Relaxed structures from a DFT study of As on Ge's site at the 30° Shockley partial in Ge (Fd-3m)

They can include metastable forms and reference structures, such as a clean host or a free molecule. Learned potentials proposed many of the starting structures, and made any amorphous part.

The defect in the dipole's cell (AsGe575, charge +1), relaxed in r2SCAN:
576
Lattice="21.4749 -19.7064 0.976 20.3655 19.7064 -0.8394 0 0 16.0607" pbc="T T T"
Ge 12.515 9.42 -0.337
Ge 28.771 10.252 -0.281
Ge 17.224 6.144 -0.163
Ge 26.491 6.964 -0.192
Ge 26.472 9.413 -0.199
Ge 14.854 10.233 -0.215
Ge 14.883 12.703 -0.192
Ge 21.939 2.86 -0.053
Ge 17.278 3.686 -0.094
Ge 24.241 3.687 -0.082
Ge 24.186 6.14 -0.136
Ge 19.546 6.958 -0.134
Ge 19.526 9.416 -0.149
Ge 21.846 10.233 -0.146
Ge 21.854 12.691 -0.115
Ge 17.222 13.514 -0.124
Ge 24.169 13.512 -0.143
Ge 24.205 15.969 -0.076
Ge 17.284 15.975 -0.046
Ge 19.623 16.806 -0.022
Ge 19.746 -0.417 0.087
Ge 15.199 0.404 0.073
Ge 22.045 0.404 0.064
Ge 12.934 -0.43 0.153
Ge 12.97 -2.901 0.286
Ge 26.89 -2.865 0.266
Ge 29.327 -6.95 0.424
Ge 10.748 -6.303 0.459
Ge 31.664 -6.099 0.528
Ge 10.741 -3.896 0.458
Ge 31.656 -3.601 0.457
Ge 8.411 -7.023 0.584
Ge 6.142 -2.897 0.701
Ge 34.023 -2.85 0.884
Ge 6.202 -0.411 0.877
Ge 3.946 0.427 0.976
Ge 41.296 -0.428 1.109
Ge 39.012 0.421 1.169
Ge 4.233 2.885 1.203
Ge 6.603 3.686 1.282
Ge 34.314 -0.397 1.356
Ge 6.649 6.154 1.368
Ge 34.581 3.761 1.493
Ge 34.582 6.207 1.539
Ge 8.998 6.938 1.58
Ge 11.347 10.265 1.641
Ge 32.254 3.039 1.721
Ge 13.712 6.135 1.747
Ge 29.956 7.011 1.67
Ge 29.945 9.451 1.695
Ge 9.599 -0.654 1.793
Ge 11.434 2.809 1.753
Ge 13.754 3.669 1.832
Ge 27.663 6.16 1.805
Ge 16.04 6.958 1.828
Ge 16.03 9.422 1.807
Ge 25.313 10.227 1.818
Ge 25.314 12.677 1.844
Ge 18.456 2.862 1.938
Ge 25.411 2.867 1.926
Ge 20.768 3.681 1.942
Ge 27.701 3.707 1.857
Ge 20.711 6.137 1.883
Ge 23.024 6.956 1.872
Ge 23.002 9.41 1.859
Ge 18.359 10.235 1.855
Ge 18.377 12.697 1.887
Ge 20.703 13.516 1.903
Ge 30.068 -0.396 2.022
Ge 25.552 0.412 2.018
Ge 20.754 15.975 1.978
Ge 23.077 16.805 1.956
Ge 16.286 -0.42 2.134
Ge 23.252 -0.419 2.061
Ge 11.748 0.382 2.133
Ge 18.586 0.408 2.092
Ge 18.77 -16.813 2.191
Ge 21.093 -15.983 2.171
Ge 21.142 -13.524 2.246
Ge 21.067 -3.691 2.209
Ge 16.421 -2.876 2.225
Ge 23.379 -2.873 2.214
Ge 16.528 -12.69 2.305
Ge 23.469 -12.706 2.263
Ge 16.524 -10.238 2.331
Ge 23.484 -10.244 2.296
Ge 18.837 -9.42 2.292
Ge 25.814 -9.43 2.344
Ge 18.812 -6.965 2.279
Ge 25.802 -6.964 2.323
Ge 14.173 -6.164 2.346
Ge 21.126 -6.147 2.268
Ge 14.128 -3.71 2.291
Ge 28.086 -3.672 2.321
Ge 28.133 -6.143 2.405
Ge 9.582 -3.011 2.432
Ge 30.422 -2.828 2.407
As 32.249 0.652 2.383
Ge 30.493 -10.281 2.511
Ge 11.897 -9.458 2.455
Ge 11.882 -7.02 2.479
Ge 32.844 -6.954 2.572
Ge 7.255 -6.218 2.611
Ge 7.277 -3.78 2.654
Ge 35.193 -6.171 2.781
Ge 7.577 0.373 2.801
Ge 35.242 -3.702 2.871
Ge 37.61 -2.901 2.946
Ge 2.831 -0.428 2.976
Ge 0.547 0.417 3.037
Ge 37.899 -0.442 3.167
Ge 35.649 0.42 3.289
Ge 7.801 2.822 3.271
Ge 35.709 2.901 3.457
Ge 10.176 6.079 3.624
Ge 33.433 7.015 3.567
Ge 10.172 3.582 3.686
Ge 31.082 3.886 3.706
Ge 31.096 6.298 3.689
Ge 12.511 6.936 3.726
Ge 12.516 9.421 3.68
Ge 28.788 10.236 3.733
Ge 26.502 6.97 3.822
Ge 26.477 9.42 3.815
Ge 14.852 10.239 3.802
Ge 14.875 12.711 3.831
Ge 14.948 2.853 3.884
Ge 28.852 2.9 3.868
Ge 17.271 3.679 3.924
Ge 24.248 3.685 3.932
Ge 17.217 6.139 3.854
Ge 24.196 6.141 3.877
Ge 19.54 6.955 3.882
Ge 19.525 9.415 3.865
Ge 21.845 10.234 3.869
Ge 21.86 12.693 3.898
Ge 17.215 13.516 3.898
Ge 24.179 13.513 3.869
Ge 24.226 15.972 3.934
Ge 28.901 0.435 4.01
Ge 21.947 2.862 3.96
Ge 17.269 15.977 3.982
Ge 19.606 16.806 4
Ge 19.793 -0.414 4.088
Ge 26.637 -0.419 4.078
Ge 15.073 0.401 4.122
Ge 22.092 0.408 4.065
Ge 22.222 -16.817 4.171
Ge 17.648 -15.974 4.225
Ge 24.562 -15.987 4.195
Ge 17.594 -3.695 4.232
Ge 24.558 -3.697 4.246
Ge 19.896 -2.869 4.205
Ge 12.766 -0.456 4.232
Ge 17.676 -13.517 4.294
Ge 24.621 -13.526 4.274
Ge 19.992 -12.699 4.264
Ge 26.961 -12.716 4.341
Ge 19.995 -10.241 4.296
Ge 15.369 -9.42 4.349
Ge 22.316 -9.425 4.3
Ge 15.346 -6.97 4.341
Ge 22.293 -6.967 4.285
Ge 24.615 -6.155 4.314
Ge 17.652 -6.149 4.288
Ge 12.971 -2.903 4.308
Ge 26.874 -2.866 4.289
Ge 13.069 -10.26 4.431
Ge 26.986 -10.246 4.366
Ge 29.334 -6.951 4.441
Ge 29.326 -9.435 4.489
Ge 10.7 -6.173 4.484
Ge 31.675 -6.105 4.54
Ge 10.683 -3.71 4.491
Ge 31.691 -3.611 4.484
Ge 8.407 -7.022 4.6
Ge 6.185 -2.927 4.707
Ge 6.399 -0.46 4.823
Ge 34.078 -2.872 4.88
Ge 4.098 0.406 4.94
Ge 32.316 0.642 5.01
Ge 34.461 -0.44 5.249
Ge 41.226 -0.428 5.169
Ge 38.94 0.417 5.244
Ge 4.255 2.876 5.206
Ge 6.617 3.677 5.277
Ge 6.657 6.148 5.373
Ge 34.595 3.791 5.483
Ge 32.297 3.015 5.606
Ge 34.596 6.226 5.55
Ge 9.003 6.936 5.59
Ge 29.952 7.016 5.739
Ge 29.945 9.454 5.735
Ge 11.346 10.266 5.658
Ge 11.403 2.791 5.783
Ge 13.701 6.123 5.767
Ge 27.658 6.163 5.827
Ge 16.033 6.949 5.845
Ge 16.027 9.415 5.821
Ge 25.312 10.224 5.834
Ge 30.244 -0.381 5.935
Ge 13.736 3.651 5.853
Ge 27.694 3.711 5.876
Ge 20.714 6.138 5.895
Ge 23.026 6.955 5.883
Ge 23.001 9.409 5.872
Ge 18.358 10.23 5.869
Ge 18.381 12.691 5.899
Ge 25.308 12.673 5.866
Ge 20.707 13.515 5.914
Ge 18.461 2.863 5.95
Ge 25.406 2.868 5.951
Ge 20.772 3.682 5.955
Ge 20.762 15.974 5.985
Ge 23.087 16.806 5.962
Ge 16.324 -0.421 6.099
Ge 23.224 -0.42 6.107
Ge 18.614 0.409 6.074
Ge 25.514 0.413 6.084
Ge 18.758 -16.816 6.218
Ge 21.083 -15.983 6.194
Ge 21.064 -3.691 6.227
Ge 16.426 -2.877 6.231
Ge 23.375 -2.873 6.232
Ge 21.136 -13.524 6.266
Ge 16.538 -12.678 6.316
Ge 23.463 -12.702 6.282
Ge 16.529 -10.229 6.347
Ge 23.482 -10.241 6.312
Ge 18.841 -9.416 6.309
Ge 18.812 -6.962 6.299
Ge 25.805 -6.962 6.338
Ge 21.125 -6.147 6.286
Ge 14.135 -3.713 6.312
Ge 28.097 -3.667 6.333
Ge 11.574 0.356 6.256
Ge 11.898 -9.462 6.443
Ge 25.813 -9.427 6.362
Ge 11.887 -7.026 6.442
Ge 14.179 -6.167 6.354
Ge 28.138 -6.139 6.416
Ge 30.434 -2.816 6.404
Ge 30.494 -10.283 6.525
Ge 32.839 -6.954 6.595
Ge 7.248 -6.225 6.632
Ge 9.549 -3 6.582
Ge 7.254 -3.788 6.703
Ge 35.184 -6.165 6.81
Ge 35.229 -3.695 6.911
Ge 2.897 -0.426 6.933
Ge 7.39 0.411 6.926
Ge 37.587 -2.889 6.975
Ge 0.611 0.417 7.006
Ge 37.738 -0.419 7.235
Ge 9.528 -0.648 7.257
Ge 7.764 2.844 7.305
Ge 35.436 0.455 7.36
Ge 35.659 2.92 7.476
Ge 10.166 6.083 7.644
Ge 33.434 7.018 7.582
Ge 10.153 3.589 7.708
Ge 31.147 3.706 7.7
Ge 31.141 6.169 7.697
Ge 12.505 6.936 7.743
Ge 12.515 9.42 7.694
Ge 28.772 10.252 7.748
Ge 26.491 6.964 7.841
Ge 26.472 9.413 7.831
Ge 14.854 10.233 7.816
Ge 14.883 12.702 7.842
Ge 14.964 2.853 7.896
Ge 28.862 2.896 7.874
Ge 17.278 3.687 7.937
Ge 17.224 6.145 7.868
Ge 24.186 6.14 7.894
Ge 19.546 6.958 7.897
Ge 19.526 9.416 7.882
Ge 21.846 10.233 7.885
Ge 21.853 12.692 7.916
Ge 17.221 13.515 7.906
Ge 24.168 13.512 7.887
Ge 29.061 0.45 7.961
Ge 21.939 2.86 7.977
Ge 24.24 3.687 7.951
Ge 17.282 15.976 7.986
Ge 24.205 15.969 7.954
Ge 19.621 16.807 8.008
Ge 19.746 -0.417 8.117
Ge 26.757 -0.415 8.062
Ge 15.199 0.404 8.104
Ge 22.044 0.405 8.093
Ge 22.236 -16.818 8.179
Ge 17.619 -15.979 8.246
Ge 24.574 -15.99 8.199
Ge 17.586 -3.692 8.25
Ge 19.889 -2.871 8.222
Ge 12.934 -0.43 8.184
Ge 17.664 -13.52 8.312
Ge 24.627 -13.529 8.282
Ge 19.983 -12.702 8.282
Ge 19.995 -10.243 8.312
Ge 22.316 -9.425 8.316
Ge 22.298 -6.966 8.3
Ge 24.621 -6.151 8.328
Ge 17.641 -6.148 8.305
Ge 24.564 -3.691 8.259
Ge 12.97 -2.901 8.317
Ge 26.887 -2.866 8.3
Ge 26.967 -12.725 8.351
Ge 26.987 -10.253 8.379
Ge 13.052 -10.241 8.448
Ge 15.364 -9.425 8.366
Ge 15.335 -6.975 8.359
Ge 29.325 -9.437 8.503
Ge 29.328 -6.952 8.457
Ge 10.748 -6.302 8.489
Ge 10.741 -3.896 8.489
Ge 31.669 -3.599 8.501
Ge 8.412 -7.023 8.613
Ge 31.663 -6.096 8.559
Ge 6.141 -2.898 8.732
Ge 34.039 -2.836 8.911
Ge 6.201 -0.412 8.908
Ge 3.944 0.427 9.006
Ge 41.291 -0.427 9.138
Ge 39.007 0.419 9.2
Ge 4.232 2.885 9.233
Ge 6.602 3.686 9.312
Ge 34.26 -0.388 9.378
Ge 6.648 6.153 9.399
Ge 34.563 3.774 9.526
Ge 34.588 6.212 9.569
Ge 8.997 6.938 9.611
Ge 32.261 3.001 9.749
Ge 29.956 7.013 9.703
Ge 29.945 9.451 9.724
Ge 11.347 10.266 9.672
Ge 9.598 -0.655 9.824
Ge 11.434 2.809 9.784
Ge 13.712 6.136 9.778
Ge 27.665 6.158 9.835
Ge 16.029 9.423 9.839
Ge 25.314 10.227 9.849
Ge 13.754 3.67 9.863
Ge 27.705 3.704 9.892
Ge 20.712 6.137 9.914
Ge 16.04 6.959 9.86
Ge 23.025 6.955 9.903
Ge 23.003 9.409 9.889
Ge 18.359 10.236 9.886
Ge 18.376 12.698 9.918
Ge 25.314 12.676 9.875
Ge 20.702 13.517 9.933
Ge 30.091 -0.396 10.049
Ge 18.457 2.862 9.969
Ge 25.414 2.866 9.957
Ge 20.769 3.68 9.973
Ge 20.753 15.975 10.008
Ge 23.075 16.805 9.987
Ge 23.25 -0.419 10.091
Ge 18.588 0.408 10.123
Ge 25.549 0.411 10.05
Ge 18.766 -16.815 10.222
Ge 21.089 -15.985 10.201
Ge 21.067 -3.691 10.24
Ge 23.379 -2.873 10.244
Ge 16.288 -0.42 10.165
Ge 11.748 0.382 10.164
Ge 21.14 -13.526 10.277
Ge 16.529 -12.683 10.336
Ge 23.466 -12.709 10.294
Ge 23.481 -10.247 10.326
Ge 18.839 -9.417 10.322
Ge 18.814 -6.963 10.309
Ge 21.127 -6.146 10.299
Ge 14.129 -3.71 10.322
Ge 16.422 -2.875 10.256
Ge 16.527 -10.233 10.362
Ge 25.811 -9.435 10.374
Ge 25.797 -6.971 10.354
Ge 14.174 -6.164 10.377
Ge 28.126 -6.15 10.435
Ge 28.082 -3.685 10.351
Ge 30.402 -2.824 10.429
Ge 32.239 0.643 10.38
Ge 30.493 -10.282 10.541
Ge 11.897 -9.457 10.486
Ge 11.883 -7.019 10.51
Ge 9.582 -3.012 10.463
Ge 32.844 -6.953 10.602
Ge 7.256 -6.221 10.642
Ge 7.277 -3.781 10.685
Ge 35.192 -6.167 10.813
Ge 7.576 0.373 10.832
Ge 35.241 -3.701 10.899
Ge 37.608 -2.897 10.977
Ge 2.828 -0.428 11.007
Ge 0.542 0.416 11.067
Ge 37.894 -0.439 11.201
Ge 35.64 0.403 11.295
Ge 7.8 2.822 11.302
Ge 35.702 2.888 11.475
Ge 33.43 7.017 11.595
Ge 10.172 3.582 11.716
Ge 31.095 3.888 11.718
Ge 10.176 6.079 11.655
Ge 31.094 6.294 11.721
Ge 12.515 9.422 11.71
Ge 12.511 6.937 11.757
Ge 26.478 9.419 11.846
Ge 14.851 10.241 11.834
Ge 28.79 10.233 11.765
Ge 14.949 2.853 11.915
Ge 28.868 2.891 11.893
Ge 17.217 6.139 11.885
Ge 24.198 6.14 11.907
Ge 19.54 6.955 11.912
Ge 26.503 6.969 11.852
Ge 19.525 9.415 11.895
Ge 21.845 10.234 11.899
Ge 14.874 12.715 11.862
Ge 21.86 12.693 11.928
Ge 17.214 13.517 11.929
Ge 24.179 13.513 11.9
Ge 28.901 0.421 12.026
Ge 21.949 2.861 11.991
Ge 17.271 3.679 11.954
Ge 24.25 3.684 11.962
Ge 17.268 15.979 12.01
Ge 24.226 15.972 11.964
Ge 19.606 16.807 12.031
Ge 19.797 -0.414 12.121
Ge 26.638 -0.417 12.11
Ge 22.096 0.407 12.098
Ge 22.22 -16.818 12.201
Ge 24.56 -15.988 12.225
Ge 19.898 -2.869 12.236
Ge 15.074 0.401 12.152
Ge 17.637 -15.976 12.254
Ge 17.674 -13.52 12.322
Ge 24.62 -13.527 12.305
Ge 19.99 -12.7 12.295
Ge 19.995 -10.242 12.326
Ge 22.315 -9.426 12.33
Ge 22.292 -6.968 12.316
Ge 24.614 -6.156 12.344
Ge 17.652 -6.148 12.318
Ge 17.595 -3.695 12.263
Ge 24.558 -3.698 12.276
Ge 12.972 -2.904 12.339
Ge 26.872 -2.865 12.315
Ge 12.767 -0.456 12.262
Ge 26.96 -12.717 12.372
Ge 26.985 -10.247 12.397
Ge 15.369 -9.419 12.38
Ge 15.347 -6.97 12.372
Ge 13.07 -10.26 12.461
Ge 29.325 -9.435 12.519
Ge 29.333 -6.952 12.469
Ge 10.701 -6.174 12.515
Ge 10.683 -3.711 12.521
Ge 31.686 -3.605 12.502
Ge 8.409 -7.024 12.632
Ge 31.672 -6.099 12.568
Ge 6.185 -2.928 12.738
Ge 34.074 -2.859 12.903
Ge 6.398 -0.461 12.853
Ge 32.312 0.635 12.942
Ge 4.096 0.406 12.97
Ge 41.226 -0.428 13.203
Ge 4.255 2.875 13.236
Ge 34.446 -0.426 13.27
Ge 38.939 0.417 13.273
Ge 6.616 3.677 13.307
Ge 6.657 6.148 13.403
Ge 34.586 3.785 13.5
Ge 32.297 2.985 13.616
Ge 34.595 6.22 13.575
Ge 9.003 6.937 13.621
Ge 11.346 10.269 13.688
Ge 11.403 2.791 13.813
Ge 13.701 6.123 13.797
Ge 29.954 7.012 13.77
Ge 29.946 9.451 13.771
Ge 30.271 -0.371 13.944
Ge 13.736 3.651 13.883
Ge 27.698 3.708 13.893
Ge 20.714 6.137 13.926
Ge 27.659 6.161 13.857
Ge 16.033 6.949 13.875
Ge 23.026 6.955 13.913
Ge 16.028 9.415 13.851
Ge 23.001 9.408 13.902
Ge 18.358 10.23 13.9
Ge 25.312 10.224 13.864
Ge 18.381 12.692 13.928
Ge 25.308 12.673 13.896
Ge 20.708 13.514 13.944
Ge 18.462 2.863 13.981
Ge 25.41 2.867 13.981
Ge 20.772 3.682 13.985
Ge 20.762 15.973 14.015
Ge 23.087 16.806 13.993
Ge 16.325 -0.421 14.13
Ge 23.229 -0.419 14.143
Ge 18.615 0.409 14.104
Ge 25.521 0.413 14.116
Ge 18.756 -16.816 14.244
Ge 21.082 -15.984 14.224
Ge 21.135 -13.524 14.296
Ge 16.535 -12.68 14.344
Ge 23.462 -12.702 14.312
Ge 23.482 -10.241 14.342
Ge 18.84 -9.416 14.339
Ge 18.812 -6.963 14.33
Ge 21.125 -6.147 14.317
Ge 14.135 -3.714 14.343
Ge 21.065 -3.691 14.258
Ge 16.427 -2.877 14.262
Ge 23.376 -2.873 14.263
Ge 11.574 0.356 14.286
Ge 16.529 -10.231 14.376
Ge 25.813 -9.427 14.392
Ge 25.805 -6.962 14.367
Ge 14.179 -6.167 14.385
Ge 28.137 -6.137 14.444
Ge 28.098 -3.666 14.358
Ge 30.43 -2.805 14.422
Ge 11.898 -9.464 14.474
Ge 11.888 -7.027 14.473
Ge 30.494 -10.282 14.555
Ge 32.838 -6.95 14.621
Ge 9.549 -3.001 14.612
Ge 7.248 -6.226 14.663
Ge 7.254 -3.789 14.734
Ge 35.181 -6.158 14.842
Ge 35.225 -3.683 14.932
Ge 37.587 -2.888 15.005
Ge 2.899 -0.426 14.964
Ge 0.613 0.417 15.037
Ge 7.391 0.411 14.956
Ge 9.528 -0.648 15.286
Ge 37.743 -0.42 15.272
Ge 7.764 2.844 15.335
Ge 35.439 0.462 15.361
Ge 35.662 2.923 15.49
Ge 33.436 7.013 15.608
Ge 10.153 3.589 15.738
Ge 31.147 3.69 15.699
Ge 10.167 6.083 15.674
Ge 31.145 6.161 15.732
Ge 12.505 6.937 15.773
Ge 14.964 2.853 15.926
Ge 28.857 2.901 15.9
Ge 29.082 0.458 15.962
Ge 26.773 -0.414 16.097
Ge 22.237 -16.817 16.208
Ge 24.575 -15.989 16.229
Ge 17.623 -15.979 16.274
Ge 17.664 -13.521 16.339
Ge 24.628 -13.528 16.312
Ge 19.984 -12.701 16.312
Ge 19.996 -10.243 16.342
Ge 22.317 -9.424 16.347
Ge 22.299 -6.965 16.331
Ge 17.64 -6.149 16.335
Ge 17.585 -3.693 16.28
Ge 24.566 -3.689 16.29
Ge 19.888 -2.872 16.253
Ge 26.968 -12.723 16.381
Ge 26.988 -10.251 16.409
Ge 15.363 -9.428 16.396
Ge 15.334 -6.977 16.39
Ge 24.623 -6.149 16.358
Ge 13.052 -10.245 16.479
Ge 29.325 -9.435 16.533
